Relaxed structures: P63mc GaN(10-10) on P63/mmc LiO(0001)

1 cell of GaN(10-10) on 2 of LiO(0001), with [1-210] along [2-1-10]; the film is strained by +3.6% and −2.6% in the plane and +0.1% along its normal. The learned potential PET-MAD placed the film on the substrate, for up to three pairs of terminations. DFT then relaxed up to 6 Å on each side of the interface, with the rest of the substrate held and the rest of the film rigid, and the same atoms of each slab alone.

The interface (14 Ga, 20 Li, 14 N and 20 O atoms), relaxed in r2SCAN+rVV10:
68
Lattice="-1.5502 2.6851 0 -4.6507 -2.6851 0 0 0 50.4" pbc="T T F"
Li -1.581 2.664 6.766
O -4.692 -0.923 7.34
O -3.033 1.825 7.496
Li -3.006 -1.733 8.027
Li -1.633 0.845 8.247
O -4.676 -0.909 8.867
O -3.083 1.799 9.022
Li -6.191 0.004 10.04
Li -3.114 -0.007 10.056
O -3.1 -1.79 11.16
O -1.55 0.895 11.16
Li -4.651 -0.895 11.93
Li -1.55 -0.895 11.93
O -3.1 -1.79 12.7
O -1.55 0.895 12.7
Li -3.1 0 13.821
Li 0 0 13.821
O -4.651 -0.895 14.941
O -1.55 -0.895 14.941
Li -3.1 -1.79 15.711
Li -1.55 0.895 15.711
O -4.651 -0.895 16.481
O -1.55 -0.895 16.481
Li -3.1 0 17.602
Li 0 0 17.602
O -3.1 -1.79 18.723
O -1.55 0.895 18.723
Li -4.651 -0.895 19.492
Li -1.55 -0.895 19.492
O -1.545 0.898 20.247
O -3.107 -1.794 20.256
Li -3.067 0.017 21.384
Li -0.043 -0.024 21.36
O -3.111 1.781 22.344
O -4.633 -0.888 22.71
Li -4.673 0.879 23.335
Li -1.469 0.941 23.324
O -3.066 1.809 23.854
O -4.498 -0.81 24.259
Li -2.906 0.111 24.723
Ga -5.203 -1.217 26.287
N -2.153 0.545 26.363
N -5.258 0.541 27.073
Ga -3.532 1.539 27.174
Ga -5.891 0.176 28.962
N -2.949 1.876 29.015
N -4.498 -0.81 29.885
Ga -2.774 0.187 29.91
Ga -5.101 -1.159 31.727
N -2.171 0.537 31.719
N -5.27 0.534 32.666
Ga -3.552 1.529 32.657
N -1.396 -0.806 34.478
Ga -5.876 0.183 34.486
N -4.495 -0.809 35.424
Ga -2.777 0.186 35.416
Ga -5.101 -1.159 37.245
N -2.171 0.537 37.236
N -5.27 0.534 38.183
Ga -3.552 1.529 38.174
Ga -5.862 0.191 40.014
N -2.938 1.879 39.998
N -4.498 -0.812 40.938
Ga -2.794 0.172 40.88
Ga -5.081 -1.15 42.85
N -2.147 0.543 42.777
Ga -3.704 1.433 43.389
N -5.257 0.538 43.657

The strained slab of P63mc GaN(10-10) alone (14 Ga and 14 N atoms), relaxed in r2SCAN+rVV10:
28
Lattice="-1.5502 2.6851 0 -4.6507 -2.6851 0 0 0 30.72" pbc="T T F"
N -2.154 0.547 6.66
Ga -5.251 -1.241 6.914
N -3.695 -2.133 7.534
Ga -1.978 -1.141 7.457
Ga -4.341 -2.505 9.425
N -1.396 -0.804 9.377
N -4.487 -0.8 10.313
Ga -2.76 0.199 10.293
Ga -5.1 -1.153 12.136
N -2.17 0.543 12.127
N -3.719 -2.145 13.074
Ga -2.001 -1.151 13.066
Ga -4.325 -2.496 14.895
N -1.395 -0.8 14.886
N -4.494 -0.803 15.833
Ga -2.776 0.192 15.824
N -2.17 0.543 17.645
Ga -5.1 -1.153 17.653
N -3.719 -2.145 18.592
Ga -2.001 -1.151 18.583
Ga -4.31 -2.489 20.423
N -1.386 -0.8 20.407
N -4.497 -0.806 21.347
Ga -2.792 0.178 21.289
N -2.146 0.549 23.185
Ga -5.08 -1.145 23.259
Ga -3.702 1.439 23.798
N -5.255 0.544 24.065
